Relaxed structures: Fm-3m Al(111) on P63/mmc Mg(0001)

16 cells of Al(111) on 13 of Mg(0001), with [01-1] along [7-5-20]; the film is strained by +0.7% and +0.7% in the plane and −0.4% along its normal. The learned potential PET-MAD placed the film on the substrate, for up to three pairs of terminations. DFT then relaxed up to 6 Å on each side of the interface, with the rest of the substrate held and the rest of the film rigid, and the same atoms of each slab alone.

The interface (Al96Mg65), relaxed in r2SCAN+rVV10:
161
Lattice="-3.1418 10.8834 0 -7.8544 -8.1625 0 0 0 38.4" pbc="T T F"
Mg -7.854 -4.534 7.044
Mg -4.713 -4.534 7.044
Mg -9.425 -1.814 7.044
Mg -6.283 -1.814 7.044
Mg -3.142 -1.814 7.044
Mg -7.854 0.907 7.044
Mg -4.713 0.907 7.044
Mg -1.571 0.907 7.044
Mg -9.425 3.628 7.044
Mg -6.283 3.628 7.044
Mg -3.142 3.628 7.044
Mg -4.713 6.349 7.044
Mg -3.142 9.07 7.044
Mg -7.853 -6.35 9.66
Mg -6.282 -3.629 9.66
Mg -7.853 -0.908 9.66
Mg -4.711 -0.908 9.66
Mg -1.57 -0.908 9.66
Mg -9.424 1.813 9.66
Mg -6.282 1.813 9.66
Mg -3.14 1.813 9.66
Mg -7.853 4.534 9.66
Mg -4.711 4.534 9.66
Mg -1.57 4.534 9.66
Mg -6.282 7.254 9.66
Mg -3.14 7.254 9.66
Mg -7.854 -4.535 12.257
Mg -4.713 -4.535 12.257
Mg -9.425 -1.814 12.257
Mg -6.284 -1.814 12.257
Mg -3.142 -1.814 12.257
Mg -7.854 0.907 12.257
Mg -4.713 0.907 12.257
Mg -1.571 0.907 12.257
Mg -9.425 3.628 12.257
Mg -6.284 3.628 12.257
Mg -3.142 3.628 12.257
Mg -4.713 6.349 12.257
Mg -3.142 9.069 12.257
Mg -7.843 -6.362 14.807
Mg -6.257 -3.631 14.823
Mg -7.869 -0.931 14.821
Mg -4.73 -0.884 14.825
Mg -1.569 -0.885 14.805
Mg -9.442 1.81 14.804
Mg -6.332 1.827 14.833
Mg -3.166 1.806 14.836
Mg -4.711 4.542 14.836
Mg -1.557 4.49 14.833
Mg -7.851 4.559 14.832
Mg -3.122 7.249 14.828
Mg -6.249 7.297 14.83
Mg -6.3 -1.834 17.347
Mg -7.669 -4.654 17.385
Mg -4.53 -4.465 17.396
Mg -9.445 -1.996 17.402
Mg -3.14 -1.604 17.386
Mg -8.021 0.801 17.386
Mg -4.871 0.997 17.4
Mg -1.527 0.972 17.389
Mg -9.359 3.556 17.383
Mg -3.157 3.568 17.411
Mg -6.298 3.666 17.409
Mg -4.647 6.367 17.408
Mg -3.208 9.074 17.383
Al -9.702 1.638 19.85
Al -7.489 -6.544 19.858
Al -1.488 -0.539 19.857
Al -6.858 0.922 19.936
Al -2.296 2.278 19.914
Al -4.968 2.925 19.879
Al -7.815 3.635 19.904
Al -3.099 5.072 19.888
Al -5.902 5.611 19.882
Al -3.851 7.705 19.909
Al -5.593 -4.536 19.968
Al -8.267 -3.721 19.955
Al -3.516 -2.629 19.958
Al -8.892 -0.999 19.961
Al -4.161 0.109 19.955
Al -6.202 -1.805 20.107
Al -8.595 -5.434 22.217
Al -9.382 -2.69 22.246
Al -10.148 0.02 22.222
Al -2.673 0.67 22.219
Al -5.406 1.367 22.24
Al -8.178 2.052 22.212
Al -10.94 2.717 22.192
Al -3.472 3.414 22.224
Al -6.219 4.074 22.224
Al -8.995 4.751 22.228
Al -4.268 6.12 22.225
Al -5.041 8.823 22.219
Al -6.64 -3.408 22.283
Al -4.626 -1.38 22.282
Al -7.393 -0.649 22.278
Al -7.02 6.769 22.252
Al -7.009 -5.002 24.548
Al -5.046 -2.962 24.548
Al -7.795 -2.282 24.548
Al -3.082 -0.921 24.548
Al -5.831 -0.241 24.548
Al -8.58 0.439 24.548
Al -1.119 1.119 24.548
Al -3.868 1.8 24.548
Al -6.617 2.48 24.548
Al -9.366 3.16 24.548
Al -1.904 3.84 24.548
Al -4.653 4.521 24.548
Al -7.402 5.201 24.548
Al -2.689 6.561 24.548
Al -5.439 7.241 24.548
Al -3.475 9.282 24.548
Al -7.402 -6.59 26.835
Al -5.439 -4.549 26.835
Al -8.188 -3.869 26.835
Al -3.475 -2.508 26.835
Al -6.224 -1.828 26.835
Al -8.973 -1.148 26.835
Al -1.511 -0.468 26.835
Al -4.26 0.212 26.835
Al -7.009 0.893 26.835
Al -9.758 1.573 26.835
Al -2.297 2.253 26.835
Al -5.046 2.933 26.835
Al -7.795 3.614 26.835
Al -3.082 4.974 26.835
Al -5.831 5.654 26.835
Al -3.868 7.695 26.835
Al -8.578 -5.457 29.119
Al -6.614 -3.416 29.119
Al -9.363 -2.736 29.119
Al -4.65 -1.375 29.119
Al -7.399 -0.695 29.119
Al -10.148 -0.015 29.119
Al -2.687 0.665 29.119
Al -5.436 1.346 29.119
Al -8.185 2.026 29.119
Al -10.934 2.706 29.119
Al -3.472 3.386 29.119
Al -6.221 4.066 29.119
Al -8.97 4.747 29.119
Al -4.258 6.107 29.119
Al -7.007 6.787 29.119
Al -5.043 8.828 29.119
Al -7.008 -5.008 31.428
Al -5.044 -2.967 31.428
Al -7.793 -2.287 31.428
Al -3.081 -0.927 31.428
Al -5.83 -0.246 31.428
Al -8.579 0.434 31.428
Al -1.117 1.114 31.428
Al -3.866 1.794 31.428
Al -6.615 2.474 31.428
Al -9.364 3.155 31.428
Al -1.903 3.835 31.428
Al -4.652 4.515 31.428
Al -7.401 5.195 31.428
Al -2.688 6.556 31.428
Al -5.437 7.236 31.428
Al -3.474 9.277 31.428

The strained slab of Fm-3m Al(111) alone (Al96), relaxed in r2SCAN+rVV10:
96
Lattice="-3.1418 10.8834 0 -7.8544 -8.1625 0 0 0 25.6" pbc="T T F"
Al -7.397 -6.571 7.064
Al -5.433 -4.53 7.064
Al -8.182 -3.85 7.064
Al -3.47 -2.49 7.064
Al -6.219 -1.81 7.064
Al -8.968 -1.129 7.064
Al -1.506 -0.449 7.064
Al -4.255 0.231 7.064
Al -7.004 0.911 7.064
Al -9.753 1.592 7.064
Al -2.292 2.272 7.064
Al -5.041 2.952 7.064
Al -7.79 3.632 7.064
Al -3.077 4.993 7.064
Al -5.826 5.673 7.064
Al -3.863 7.714 7.064
Al -8.57 -5.435 9.372
Al -6.607 -3.395 9.372
Al -9.356 -2.714 9.372
Al -4.643 -1.354 9.372
Al -7.392 -0.674 9.372
Al -10.141 0.006 9.372
Al -2.679 0.687 9.372
Al -5.428 1.367 9.372
Al -8.178 2.047 9.372
Al -10.927 2.727 9.372
Al -3.465 3.408 9.372
Al -6.214 4.088 9.372
Al -8.963 4.768 9.372
Al -4.25 6.128 9.372
Al -6.999 6.809 9.372
Al -5.036 8.849 9.372
Al -7 -4.979 11.656
Al -5.037 -2.939 11.656
Al -7.786 -2.259 11.656
Al -3.073 -0.898 11.656
Al -5.822 -0.218 11.656
Al -8.571 0.462 11.656
Al -1.109 1.143 11.656
Al -3.858 1.823 11.656
Al -6.607 2.503 11.656
Al -9.357 3.183 11.656
Al -1.895 3.863 11.656
Al -4.644 4.543 11.656
Al -7.393 5.224 11.656
Al -2.68 6.584 11.656
Al -5.429 7.264 11.656
Al -3.466 9.305 11.656
Al -7.393 -6.567 13.944
Al -5.429 -4.526 13.944
Al -8.178 -3.846 13.944
Al -3.466 -2.485 13.944
Al -6.215 -1.805 13.944
Al -8.964 -1.125 13.944
Al -1.502 -0.445 13.944
Al -4.251 0.235 13.944
Al -7 0.916 13.944
Al -9.749 1.596 13.944
Al -2.288 2.276 13.944
Al -5.037 2.956 13.944
Al -7.786 3.637 13.944
Al -3.073 4.997 13.944
Al -5.822 5.677 13.944
Al -3.858 7.718 13.944
Al -8.568 -5.434 16.227
Al -6.605 -3.393 16.227
Al -9.354 -2.713 16.227
Al -4.641 -1.352 16.227
Al -7.39 -0.672 16.227
Al -10.139 0.008 16.227
Al -2.678 0.688 16.227
Al -5.427 1.369 16.227
Al -8.176 2.049 16.227
Al -10.925 2.729 16.227
Al -3.463 3.409 16.227
Al -6.212 4.089 16.227
Al -8.961 4.77 16.227
Al -4.248 6.13 16.227
Al -6.997 6.81 16.227
Al -5.034 8.851 16.227
Al -6.999 -4.985 18.536
Al -5.035 -2.944 18.536
Al -7.784 -2.264 18.536
Al -3.072 -0.904 18.536
Al -5.821 -0.223 18.536
Al -8.57 0.457 18.536
Al -1.108 1.137 18.536
Al -3.857 1.817 18.536
Al -6.606 2.497 18.536
Al -9.355 3.178 18.536
Al -1.893 3.858 18.536
Al -4.642 4.538 18.536
Al -7.391 5.218 18.536
Al -2.679 6.579 18.536
Al -5.428 7.259 18.536
Al -3.464 9.3 18.536
